Relaxed structures: amorphous SiO2/HfO2 with an oxide layer of 75% W and 25% Zr

Each slab has the added oxide between SiO2 below and HfO2 above. Learned potentials melted, quenched and relaxed it. DFT then relaxed only its middle, for up to 12 steps.

A slab (Hf24O118Si24W6Zr2), relaxed in r2SCAN:
174
Lattice="10.5 0 0 0 10.5 0 0 0 30" pbc="T T F"
O 3.287 2.171 5.141
O 3.533 9.895 5.085
O 1.272 0.677 5.174
O 3.229 7.18 5.434
O 9.991 2.781 5.528
Si 2.821 0.724 5.688
O 2.45 4.68 5.652
O 5.011 3.895 5.829
O 9.232 0.253 5.877
Si 0.002 1.269 5.935
O 7.404 2.807 5.984
Si 3.462 3.5 6.048
Si 3.416 8.642 6.115
Si 2.376 6.126 6.346
Si 8.826 3.444 6.456
O 0.836 6.633 6.508
O 8.62 5.064 6.554
Si 6.089 3.212 6.832
O 1.993 8.897 6.911
O 4.726 8.61 7.049
O 7.237 9.408 7.003
O 6.768 6.92 7.248
Si 8.752 9.887 7.176
O 3.221 0.674 7.294
O 9.786 8.64 7.349
Si 0.744 7.982 7.438
O 0.48 1.343 7.494
O 3.233 3.182 7.647
O 5.498 1.942 7.654
Si 7.53 5.58 7.67
Si 6.188 8.374 7.666
O 6.457 4.384 7.883
O 3.021 6.167 7.861
O 9.069 2.975 7.998
Si 3.953 1.817 8.196
O 8.807 0.345 8.496
Si 9.789 1.639 8.555
O 1.14 7.565 8.972
O 8.156 5.62 9.193
Si 2.624 6.938 9.253
O 6.117 8.603 9.266
O 3.721 1.754 9.743
O 3.611 8.145 9.691
O 10.373 1.82 10.019
Si 4.945 8.729 10.377
O 2.723 5.903 10.48
Si 8.046 5.013 10.703
O 4.754 10.255 10.902
O 1.276 3.841 10.983
O 9.171 3.885 11.083
O 6.634 4.307 11.1
Si 4.079 1.198 11.206
Si 10.462 2.927 11.179
Si 1.731 5.269 11.57
O 8.33 6.322 11.648
O 0.479 6.276 11.696
O 5.398 7.976 11.75
O 2.654 1.026 11.946
O 5.062 2.262 11.909
Si 5.929 3.563 12.376
O 0.22 2.067 12.539
Si 9.64 6.502 12.569
O 7.104 10.204 12.685
Si 1.452 1.11 13.002
O 2.384 5.063 13.031
O 4.949 4.644 13.075
O 9.786 8.011 13.211
W 5.908 9.108 13.207
O 0.889 10.16 13.416
O 7.04 3.122 13.451
O 9.587 5.457 13.775
O 4.582 10.028 13.808
Si 3.698 5.098 13.98
O 2.132 1.876 14.307
W 0.479 8.632 14.521
O 3.921 6.569 14.613
O 6.621 8.198 14.632
O 2.272 8.394 14.716
Si 7.42 2.784 14.999
O 8.095 1.322 15.055
O 3.515 4.085 15.269
O 0.292 6.968 15.419
O 8.53 3.949 15.461
W 9.693 5.357 15.723
O 0.823 4.3 15.762
O 8.252 6.747 15.817
O 10.266 9.576 15.796
W 1.761 2.731 15.879
O 6.11 2.992 15.945
W 3.345 7.632 16.185
O 0.441 1.71 16.379
O 5.933 5.894 16.516
W 6.839 7.608 16.487
O 4.98 8.305 16.509
Zr 8.958 0.562 16.701
Zr 4.944 4.242 16.899
O 7.715 9.255 17
O 3.063 6.115 17.114
O 2.965 2.435 17.163
O 2.526 8.838 17.203
O 8.358 2.173 17.469
O 9.459 5.468 17.463
O 6.874 7.365 18.383
O 9.42 0.106 18.794
O 6.735 4.019 18.849
O 4.168 4.142 18.823
O 1.532 0.471 19.018
O 4.028 0.452 19.102
O 1.629 3.97 19.077
O 1.487 7.447 19.101
O 4.011 7.487 19.133
O 6.896 0.485 19.164
O 9.188 7.467 19.186
Hf 8.155 5.643 19.31
Hf 2.643 5.79 19.349
Hf 7.984 9.171 19.265
Hf 2.664 2.126 19.354
Hf 7.897 2.314 19.379
O 9.245 3.928 19.35
Hf 2.664 9.226 19.351
Hf 0.067 0.416 20.53
Hf 5.389 0.45 20.541
Hf 5.368 4.035 20.52
Hf 0.228 3.945 20.645
O 6.517 5.816 20.615
Hf 5.276 7.443 20.621
Hf 0.106 7.476 20.616
O 6.463 9.047 20.612
O 1.221 2.16 20.825
O 6.391 2.313 20.805
O 1.232 9.228 20.836
O 3.913 2.336 20.947
O 1.244 5.721 20.869
O 9.174 2.013 20.994
O 3.934 5.658 21.001
O 3.949 9.223 21.038
O 9.164 9.272 21.018
O 9.212 5.747 21.061
O 5.08 0.464 22.688
O 10.331 0.455 22.703
O 5.08 3.962 22.689
O 10.333 3.956 22.705
O 5.081 7.463 22.685
O 10.333 7.459 22.706
O 2.553 0.459 22.884
O 7.805 0.468 22.895
O 2.555 3.962 22.887
O 7.807 3.965 22.894
O 2.552 7.462 22.882
O 7.809 7.466 22.894
Hf 3.672 2.211 23.17
Hf 8.923 2.215 23.189
Hf 3.671 5.714 23.169
Hf 8.924 5.714 23.19
Hf 3.671 9.211 23.167
Hf 8.923 9.217 23.188
Hf 1.091 0.457 24.282
Hf 6.332 0.467 24.277
Hf 1.092 3.958 24.284
Hf 6.333 3.966 24.277
Hf 1.091 7.459 24.284
Hf 6.333 7.466 24.274
O 5.042 2.218 24.645
O 5.04 5.719 24.643
O 5.04 9.216 24.641
O 2.242 2.208 24.701
O 7.483 2.218 24.712
O 10.3 2.208 24.658
O 2.239 5.713 24.702
O 7.48 5.716 24.706
O 10.296 5.707 24.662
O 2.24 9.206 24.702
O 7.48 9.218 24.707
O 10.296 9.215 24.661

A slab (Hf24O118Si24W6Zr2), relaxed in r2SCAN:
174
Lattice="10.5 0 0 0 10.5 0 0 0 30" pbc="T T F"
O 6.418 1.572 5.097
O 6.151 4.342 5.122
O 4.098 6.416 5.098
O 1.29 6.825 5.142
O 9.166 7.465 5.242
O 8.534 3.008 5.269
O 7.341 9.453 5.403
O 0.769 2.7 5.668
Si 6.956 3.012 5.666
O 10.021 4.987 5.731
Si 5.498 5.743 5.73
O 6.619 6.899 5.674
O 4.811 10.078 5.662
Si 2.75 7.057 5.837
Si 6.309 0.128 5.856
Si 10.364 6.546 5.872
Si 7.791 7.989 5.957
O 2.642 0.963 6.127
Si 9.867 3.431 6.077
O 2.774 8.665 6.068
Si 3.431 10.082 6.49
Si 2.055 2.389 6.625
O 3.116 3.634 6.645
O 5.06 5.32 7.236
O 2.64 6.227 7.23
O 6.863 2.955 7.299
O 6.517 0.387 7.441
O 10.346 6.828 7.483
Si 3.524 4.917 7.589
O 8.091 8.083 7.564
O 9.66 3.035 7.652
O 3.594 10.123 8.097
O 1.585 2.335 8.183
Si 6.589 1.735 8.326
Si 9.029 7.041 8.403
O 8.13 5.674 8.577
Si 0.187 2.809 8.905
O 5.037 1.613 8.989
O 3.641 4.742 9.182
Si 4.416 0.16 9.345
O 7.416 1.661 9.739
O 10.287 1.541 9.79
O 9.555 7.502 9.83
O 5.431 9.486 9.778
O 0.174 4.045 9.941
O 6.16 4.122 9.887
Si 7.315 5.313 9.916
O 6.067 6.429 9.949
Si 4.91 5.215 10.095
O 3.312 0.257 10.599
O 9.751 9.834 10.727
O 8.489 5.093 11.018
Si 9.136 8.41 11.089
O 7.561 8.484 11.119
Si 9.941 0.847 11.173
Si 6.124 9.168 11.22
Si 7.124 1.562 11.392
Si 10.063 4.658 11.365
O 4.189 5.644 11.47
O 0.596 5.91 11.619
O 6.308 0.199 11.79
O 1.703 8.425 11.762
O 8.658 1.398 11.961
O 5.242 8.092 12.015
W 2.254 10.142 11.963
O 0.82 0.771 12.118
O 6.381 2.799 12.109
O 9.776 7.913 12.483
Si 5.077 6.533 12.551
Si 0.745 7.202 12.554
O 10.052 3.738 12.657
O 6.359 5.508 12.749
Si 6.493 3.954 13.292
O 3.096 10.251 13.411
O 4.222 6.756 13.847
O 7.848 3.647 14.045
O 1.377 7.057 13.977
O 5.265 3.798 14.365
O 0.667 2.493 14.598
W 9.674 3.335 14.681
O 6.687 8.124 14.665
Zr 2.941 6.957 15.298
O 9.923 4.95 15.384
O 8.974 2.344 16.099
O 3.939 5.399 16.181
O 6.258 2.177 16.34
W 5.196 3.594 16.252
W 7.187 8.31 16.293
O 2.684 8.69 16.32
O 7.861 9.978 16.436
O 1.603 6.157 16.586
O 8.378 7.006 16.632
O 3.673 3.026 17.011
Zr 10.142 5.931 17.226
O 5.748 8.016 17.378
Hf 7.926 1.313 17.546
O 6.06 4.522 17.496
O 0.143 7.993 17.477
O 0.626 4.127 17.602
Hf 2.605 4.769 17.644
O 1.334 0.134 17.689
W 1.648 8.853 17.849
O 6.147 0.425 18.186
O 2.925 7.911 18.858
O 8.931 10.493 18.932
O 7.234 2.639 19.023
O 4.117 5.512 19.101
O 9.363 5.483 19.1
O 9.721 2.397 19.322
O 1.804 2.493 19.299
O 1.602 5.648 19.261
Hf 5.133 7.627 19.324
Hf 0.523 0.786 19.51
O 4.704 2.204 19.546
O 4.225 9.692 19.529
Hf 5.747 4.157 19.634
Hf 0.426 4.042 19.71
O 0.949 9.244 19.689
O 6.561 6.2 19.811
W 5.519 0.455 19.851
O 6.538 9.025 20.059
Hf 8.393 9.55 20.709
Hf 8.312 2.426 20.811
Hf 8.305 5.832 20.798
Hf 3.064 2.375 20.91
Hf 2.837 5.846 20.899
O 1.91 0.624 21.011
O 7.021 0.75 20.978
Hf 2.609 9.08 20.953
O 7.107 4.082 21.1
O 9.044 7.684 21.135
O 4.294 7.553 21.207
O 9.635 0.658 21.316
O 1.821 4.076 21.259
O 4.392 4.134 21.272
O 9.588 4.14 21.322
O 4.418 0.726 21.44
O 1.728 7.427 21.423
O 3.184 2.377 22.987
O 8.434 2.377 22.99
O 3.184 5.879 22.987
O 8.434 5.878 22.989
O 3.184 9.377 22.987
O 8.434 9.375 22.989
O 0.461 2.374 23.189
O 5.713 2.376 23.185
O 0.461 5.874 23.188
O 5.713 5.875 23.184
O 0.462 9.374 23.186
O 5.712 9.376 23.184
Hf 4.601 0.627 23.471
Hf 9.851 0.622 23.474
Hf 4.601 4.127 23.47
Hf 9.849 4.123 23.475
Hf 4.6 7.626 23.47
Hf 9.849 7.623 23.475
Hf 1.937 2.373 24.574
Hf 7.186 2.375 24.575
Hf 1.937 5.873 24.574
Hf 7.186 5.875 24.575
Hf 1.938 9.372 24.573
Hf 7.185 9.375 24.574
O 3.234 0.625 24.944
O 8.483 0.624 24.947
O 3.232 4.125 24.942
O 8.482 4.127 24.948
O 3.233 7.626 24.945
O 8.483 7.626 24.949
O 0.792 0.622 25
O 6.041 0.626 24.996
O 0.792 4.124 25.002
O 6.041 4.127 24.998
O 0.793 7.623 24.999
O 6.042 7.626 24.996

A slab (Hf24O118Si24W6Zr2), relaxed in r2SCAN:
174
Lattice="10.5 0 0 0 10.5 0 0 0 30" pbc="T T F"
O 2.559 4.74 5.103
O 4.433 6.752 5.117
O 5.259 4.156 5.173
O 10.474 4.151 5.44
O 2.59 8.597 5.55
Si 4.066 5.213 5.551
O 5.133 9.379 5.613
O 5.955 1.586 5.658
O 10.284 9.016 5.828
O 7.864 3.404 5.851
Si 6.244 3.152 6.037
Si 4.122 8.143 5.956
Si 1.242 4.993 6.055
O 0.971 6.608 6.086
O 7.634 10.082 6.114
Si 6.064 0.06 6.271
Si 1.165 8.214 6.258
Si 9.262 3.897 6.515
Si 8.955 9.348 6.754
O 3.843 5.244 7.15
O 9.126 5.378 7.157
O 8.441 7.936 7.327
O 5.896 3.523 7.583
O 1.379 4.453 7.607
O 4.256 7.725 7.554
O 9.848 2.943 7.73
O 5.434 0.229 7.771
O 1.408 8.662 7.791
O 6.817 6.023 7.931
Si 8.358 6.497 8.007
O 9.446 10.3 7.968
Si 3.867 6.323 8.344
Si 6.134 4.733 8.645
Si 0.545 3.571 8.704
O 2.505 6.556 9.109
O 7.343 1.065 9.165
Si 1.714 7.958 9.188
Si 5.769 0.703 9.255
O 4.854 5.492 9.346
Si 8.745 0.281 9.354
O 1.448 2.511 9.554
O 8.67 6.428 9.596
O 7.081 4.203 9.836
O 0.057 4.677 9.826
O 0.327 7.507 9.808
O 4.948 1.984 9.85
O 9.674 1.342 10.131
O 2.54 8.96 10.098
Si 10.097 6.157 10.313
O 5.439 9.977 10.255
O 8.444 9.562 10.398
Si 1.712 2.063 11.122
O 1.972 0.494 11.444
Si 4.636 2.356 11.416
Si 7.144 4.084 11.438
O 3.091 2.809 11.582
Si 2.396 9.442 11.629
Si 9.425 1.884 11.653
O 8.34 3.053 11.744
O 5.646 3.536 11.9
O 10.234 6.314 11.923
Si 5.253 10.013 11.872
O 0.406 2.439 12.038
Si 8.229 9.672 12.019
O 5.016 1.062 12.308
O 3.88 9.254 12.287
O 1.28 8.526 12.363
O 8.796 0.634 12.477
O 7.258 5.282 12.496
O 6.669 9.489 12.464
O 9.093 8.527 12.72
Si 10.46 7.681 12.797
O 4.708 6.316 13.634
Zr 6.088 4.785 14.091
O 5.026 3.079 14.441
O 0.11 7.258 14.357
O 0.312 10.385 14.368
O 7.803 3.892 15.054
O 3.224 8.371 15.116
W 4.25 6.834 15.329
O 9.793 2.024 15.533
O 2.963 5.639 15.627
O 6.077 8.503 15.566
O 3.37 0.501 15.661
O 10.004 5.194 15.725
O 6.076 0.834 15.789
W 4.23 2.089 15.764
O 5.755 5.78 15.824
W 10.248 0.172 15.946
O 2.752 3.099 15.957
W 9.193 3.624 16.155
W 10.369 7.14 16.204
O 8.528 10.161 16.238
O 0.618 8.858 16.451
W 6.436 9.8 16.672
O 8.802 7.441 16.901
Hf 2.935 9.336 16.894
O 1.028 0.707 17.177
O 4.119 7.499 17.193
O 4.858 2.508 17.335
Hf 2.124 4.624 17.256
O 1.034 6.407 17.316
O 0.455 3.488 17.471
O 4.801 9.876 17.501
O 8.309 3.337 17.651
O 7.092 9.181 18.364
O 2.725 3.371 18.771
Hf 1.054 2.003 18.903
O 2.976 5.765 18.851
O 9.322 5.886 18.933
O 2.646 8.784 18.924
O 2.87 0.95 19.027
O 6.24 1.078 19.137
O 9.594 1.306 19.11
O 6.154 3.645 19.211
O 6.207 6.626 19.177
Hf 4.263 7.316 19.199
Hf 8.243 7.557 19.221
O 9.893 8.752 19.316
Zr 4.524 2.326 19.422
Hf 7.795 2.357 19.403
O 0.771 3.541 20.33
O 4.657 8.893 20.474
Hf 2.897 10.099 20.471
Hf 6.296 10.068 20.525
Hf 9.581 10.223 20.508
Hf 2.59 4.74 20.566
Hf 9.798 5.001 20.576
Hf 6.257 5.091 20.555
O 8.152 3.745 20.723
O 1.009 0.539 20.815
O 7.882 8.918 20.815
O 4.285 3.642 20.889
O 4.476 0.878 21.025
O 7.914 0.973 21.036
O 4.378 6.174 20.991
O 7.99 6.271 21.046
O 1.019 6.066 21.068
O 2.711 5.003 22.677
O 6.213 5.003 22.677
O 9.714 5.002 22.676
O 2.713 10.252 22.678
O 6.211 10.252 22.678
O 9.714 10.252 22.679
O 2.713 2.277 22.871
O 6.213 2.278 22.873
O 9.71 2.278 22.87
O 2.712 7.529 22.869
O 6.213 7.529 22.872
O 9.712 7.528 22.87
Hf 0.961 1.163 23.16
Hf 4.462 1.163 23.161
Hf 7.961 1.163 23.162
Hf 0.961 6.413 23.159
Hf 4.462 6.414 23.159
Hf 7.962 6.414 23.16
Hf 2.713 3.749 24.26
Hf 6.213 3.749 24.26
Hf 9.712 3.75 24.26
Hf 2.712 8.999 24.261
Hf 6.213 8.999 24.262
Hf 9.713 8.999 24.262
O 0.961 5.043 24.633
O 4.461 5.043 24.633
O 7.964 5.043 24.633
O 0.963 10.293 24.636
O 4.462 10.293 24.637
O 7.962 10.292 24.636
O 0.961 2.602 24.683
O 4.462 2.602 24.686
O 7.962 2.601 24.689
O 0.963 7.851 24.685
O 4.461 7.851 24.685
O 7.963 7.851 24.687

A slab (Hf24O118Si24W6Zr2), relaxed in r2SCAN:
174
Lattice="10.5 0 0 0 10.5 0 0 0 30" pbc="T T F"
O 8.712 0.802 5.135
O 0.924 1.578 5.25
O 3.571 0.845 5.302
O 3.072 6.178 5.291
O 9.361 3.34 5.378
O 2.744 3.464 5.391
O 6.132 10.405 5.534
O 8.337 8.736 5.577
Si 9.87 1.815 5.715
O 0.664 5.128 5.699
Si 2.43 1.911 5.819
O 8.807 6.131 5.787
O 4.128 8.732 5.761
Si 2.249 4.91 5.94
Si 7.721 10.218 5.879
Si 9.651 4.77 6.121
Si 4.583 10.281 6.06
Si 3.612 7.319 6.347
Si 8.448 7.494 6.617
O 4.711 6.505 7.226
O 9.931 1.533 7.319
O 7.008 7.413 7.311
O 2.51 1.845 7.446
O 2.352 7.602 7.357
O 7.852 10.403 7.491
O 2.392 4.998 7.564
O 4.439 0.126 7.663
O 9.295 4.494 7.694
O 9.434 7.773 7.895
O 7.606 2.42 7.987
O 6.715 4.896 8.075
Si 6.062 6.389 8.086
Si 8.604 1.15 8.172
Si 7.96 3.932 8.446
Si 2.115 6.365 8.396
Si 3.667 1.329 8.465
O 4.771 2.489 8.841
O 0.657 6.336 9.092
Si 9.927 7.33 9.332
O 3.127 6.413 9.638
O 5.731 6.866 9.605
O 8.925 0.868 9.708
O 3.023 0.67 9.795
O 8.439 3.974 10.005
O 8.674 6.714 10.208
O 10.397 8.62 10.192
Si 4.439 3.131 10.329
Si 4.494 6.196 10.431
O 4.929 4.637 10.529
O 2.823 3.083 10.596
O 0.738 1.467 10.732
Si 2.31 1.571 10.96
Si 9.704 1.161 11.083
O 7.33 8.939 11.166
O 5.079 2.128 11.424
Si 7.946 7.495 11.424
Si 8.967 3.93 11.545
Si 10.389 8.999 11.755
O 9.107 2.37 11.923
O 10.401 4.683 11.904
O 4.304 6.865 11.874
O 9.632 10.372 12.045
O 1.328 8.952 12.365
O 4.315 9.635 12.443
O 2.768 1.168 12.464
O 7.801 4.465 12.5
O 6.926 6.879 12.488
O 9.339 7.834 12.464
Zr 6.109 9.033 12.822
O 2.469 5.264 12.884
O 6.359 0.557 13.201
W 4.739 1.385 13.159
Si 0.883 5.015 13.195
Si 3.687 6.286 13.298
Hf 2.704 9.444 13.667
O 0.449 6.437 13.851
O 4.935 2.842 14.02
Zr 6.92 5.298 13.996
O 4.963 5.605 14.014
Si 9.651 7.31 14.119
O 3.219 7.607 14.1
O 0.658 3.925 14.349
O 3.895 0.464 14.615
O 8.432 6.468 14.698
O 6.463 8.603 14.719
O 10.09 8.713 14.748
O 7.337 3.521 15.173
O 9.414 0.927 15.412
O 1.688 9.967 15.425
O 6.959 0.711 15.998
O 2.553 2.441 16.054
W 7.952 2.234 16.236
O 2.866 4.873 16.23
W 10.254 10.018 16.158
Hf 0.88 3.792 16.292
Hf 6.515 9.268 16.531
Hf 3.152 0.456 16.603
O 9.577 2.978 16.66
O 8.671 9.389 16.746
O 4.611 9.603 16.753
O 5.374 4.805 16.878
O 4.75 2.009 16.962
W 3.676 3.573 17.135
O 0.786 0.879 17.344
O 0.398 5.362 17.351
O 6.634 7.261 17.482
O 0.43 8.913 17.625
O 7.254 2.508 17.875
W 5.84 5.876 18.244
O 2.191 3.354 18.3
O 3.582 0.569 18.674
O 4.534 3.642 18.939
O 4.353 6.64 18.892
O 9.328 7.236 18.926
O 9.304 0.056 18.964
Hf 5.475 1.591 18.964
O 6.491 10.359 19.075
Hf 0.235 1.587 19.205
O 9.859 3.505 19.162
Hf 0.026 5.556 19.264
W 10.283 8.715 19.342
O 6.985 5.039 19.358
O 1.137 7.534 19.88
O 1.069 10.125 19.941
O 1.773 5.185 20.201
O 6.866 2.047 20.422
Hf 3.017 3.572 20.39
Hf 8.254 3.604 20.423
Hf 2.89 0.142 20.497
Hf 7.947 0.228 20.455
O 1.695 1.984 20.499
Hf 3.042 6.89 20.511
O 4.233 1.765 20.86
O 9.336 1.76 20.905
O 9.345 5.218 20.947
O 3.74 8.796 20.872
O 9.209 9.028 20.885
O 4.114 5.262 21.037
O 2.871 0.065 22.596
O 8.123 0.06 22.594
O 2.872 3.553 22.587
O 8.126 3.571 22.586
O 2.877 7.042 22.593
O 8.129 7.071 22.585
O 0.149 0.061 22.801
O 5.395 0.063 22.79
O 0.148 3.564 22.788
O 5.4 3.562 22.774
O 0.156 7.065 22.785
O 5.402 7.058 22.776
Hf 4.279 1.814 23.076
Hf 9.537 1.814 23.079
Hf 4.28 5.308 23.071
Hf 9.536 5.317 23.072
Hf 4.288 8.808 23.074
Hf 9.536 8.812 23.084
Hf 1.621 0.06 24.184
Hf 6.868 0.064 24.175
Hf 1.62 3.56 24.175
Hf 6.865 3.566 24.167
Hf 1.62 7.056 24.177
Hf 6.87 7.062 24.167
O 8.156 1.82 24.541
O 2.91 5.3 24.547
O 8.157 5.321 24.538
O 2.912 8.804 24.541
O 0.469 1.815 24.609
O 2.91 1.813 24.553
O 5.718 1.819 24.6
O 0.467 5.314 24.605
O 5.715 5.313 24.596
O 0.471 8.806 24.614
O 5.721 8.81 24.598
O 8.16 8.813 24.55

A slab (Hf24O118Si24W6Zr2), relaxed in r2SCAN:
174
Lattice="10.5 0 0 0 10.5 0 0 0 30" pbc="T T F"
O 4.519 5.859 5.024
O 4.384 8.617 5.125
O 6.736 7.377 5.163
O 4.951 3.143 5.358
O 8.844 5.83 5.501
Si 5.155 7.275 5.547
O 5.227 0.574 5.56
O 8.979 3.137 5.7
O 2.621 10.382 5.813
O 0.638 4.596 5.957
Si 4.517 4.554 6.015
Si 4.161 9.939 6.032
Si 8.043 7.101 6.098
O 8.569 0.456 6.206
Si 9.541 4.578 6.217
O 9.036 8.365 6.16
O 1.422 2.11 6.268
Si 5.426 1.963 6.375
Si 8.461 1.982 6.722
O 3.075 4.313 6.708
Si 1.598 0.597 6.848
Si 1.624 3.633 6.822
O 6.899 2.22 6.941
Si 9.264 9.726 6.996
O 0.322 10.137 7.041
O 5.689 4.797 7.122
O 5.017 7.252 7.173
O 7.51 6.721 7.595
O 4.508 1.939 7.729
O 4.37 9.854 7.671
O 9.303 4.631 7.85
Si 6.006 6.187 7.894
O 9.339 2.092 8.103
O 0.986 6.494 8.051
O 2.257 0.732 8.327
O 1.1 3.578 8.375
Si 3.866 0.668 8.513
O 8.564 9.489 8.463
Si 10.008 3.449 8.735
Si 1.21 7.4 9.239
O 5.78 5.889 9.465
O 2.712 7.991 9.64
O 0.089 8.405 9.809
Si 9.17 9.174 9.933
O 4.022 0.967 10.094
O 9.948 3.493 10.353
O 8.073 8.311 10.736
O 9.558 10.486 10.829
O 2.008 2.856 10.942
Si 5.561 5.729 11.044
Si 2.816 1.45 11.077
O 1.467 6.515 11.052
Si 2.917 7.405 11.128
O 1.722 0.29 11.164
O 4.184 6.493 11.407
Si 0.515 3.204 11.553
O 5.346 4.178 11.606
O 6.815 6.287 11.845
Si 0.248 0.318 11.864
O 6.527 1.586 11.979
O 9.422 6.466 11.971
Si 8.037 7.335 12.036
Si 0.433 6.126 12.325
O 2.754 8.505 12.282
O 3.713 1.692 12.449
O 0.059 1.861 12.378
O 0.588 4.526 12.502
W 5.317 2.593 12.592
O 0.41 9.67 13.014
O 7.867 8.107 13.409
Si 1.601 8.631 13.419
O 0.955 7.117 13.527
O 5.511 2.596 14.332
O 8.32 2.796 14.296
O 2.711 4.255 14.629
O 3.623 6.807 14.586
O 2.366 9.296 14.704
O 8.521 0.001 14.83
O 5.477 9.194 15.079
Zr 7.682 8.618 15.366
W 8.435 1.637 15.538
O 5.168 4.71 15.624
W 3.367 5.477 15.647
W 3.907 9.705 15.704
O 7.019 6.659 15.766
O 9.631 7.735 15.817
O 4.063 0.954 16.002
O 6.941 1.627 16.51
Zr 5.159 2.83 16.49
O 1.703 6.213 16.509
O 9.929 2.031 16.583
O 9.643 5.025 16.599
W 10.423 6.514 16.855
W 6.238 5.874 17.154
O 4.556 6.484 17.163
O 7.267 9.115 17.227
O 3.556 3.727 17.3
O 3.61 8.994 17.252
O 6.786 4.068 17.354
O 10.343 10.21 17.746
Si 10.287 1.267 18
O 7.246 6.645 18.467
O 9.969 7.02 18.561
O 1.05 2.037 18.748
O 9.066 1.777 19.05
O 5.292 2.459 18.961
O 5.177 10.25 19.007
O 1.703 4.693 19.22
O 5.326 4.976 19.165
O 1.913 7.649 19.188
Hf 6.81 8.947 19.154
O 1.928 10.17 19.202
Hf 3.606 3.865 19.332
O 8.794 4.575 19.26
O 5.154 7.753 19.313
Hf 0.249 8.976 19.38
Hf 6.972 3.741 19.512
Hf 3.546 8.987 19.524
Hf 0.013 3.695 19.668
O 8.748 9.381 19.654
Hf 5.245 1.06 20.551
Hf 8.761 6.313 20.585
Hf 1.799 1.028 20.676
Hf 1.772 6.296 20.669
Hf 5.327 6.372 20.713
Hf 8.699 0.65 20.777
O 6.853 10.356 20.826
O 3.394 2.483 20.854
O 3.554 5.242 20.852
O 0.112 10.402 20.921
O 7.084 2.366 21.011
O 7.046 5.132 20.978
O 10.487 5.201 21.02
O 7.126 7.646 21.029
O 3.581 10.45 21.021
O 10.489 7.683 21.072
O 0.143 2.453 21.185
O 3.499 7.72 21.178
O 1.793 1.301 22.783
O 5.285 1.299 22.784
O 8.78 1.298 22.785
O 1.789 6.557 22.758
O 5.282 6.552 22.762
O 8.781 6.554 22.759
O 1.789 3.827 22.968
O 5.285 3.825 22.978
O 8.785 3.824 22.973
O 1.791 9.084 22.956
O 5.294 9.082 22.959
O 8.789 9.082 22.957
Hf 0.04 7.967 23.236
Hf 3.541 7.965 23.238
Hf 7.04 7.964 23.24
Hf 0.038 2.713 23.265
Hf 3.536 2.709 23.27
Hf 7.034 2.711 23.271
Hf 1.788 5.305 24.347
Hf 8.787 5.305 24.349
Hf 1.792 0.043 24.36
Hf 5.292 0.043 24.363
Hf 8.79 0.043 24.362
Hf 5.285 5.305 24.354
O 0.039 1.338 24.735
O 3.538 1.337 24.744
O 7.034 1.339 24.746
O 0.036 6.597 24.708
O 3.534 6.597 24.715
O 7.034 6.597 24.717
O 0.039 4.157 24.783
O 3.533 4.155 24.79
O 7.037 4.158 24.789
O 0.041 9.395 24.774
O 3.543 9.393 24.774
O 7.043 9.394 24.779
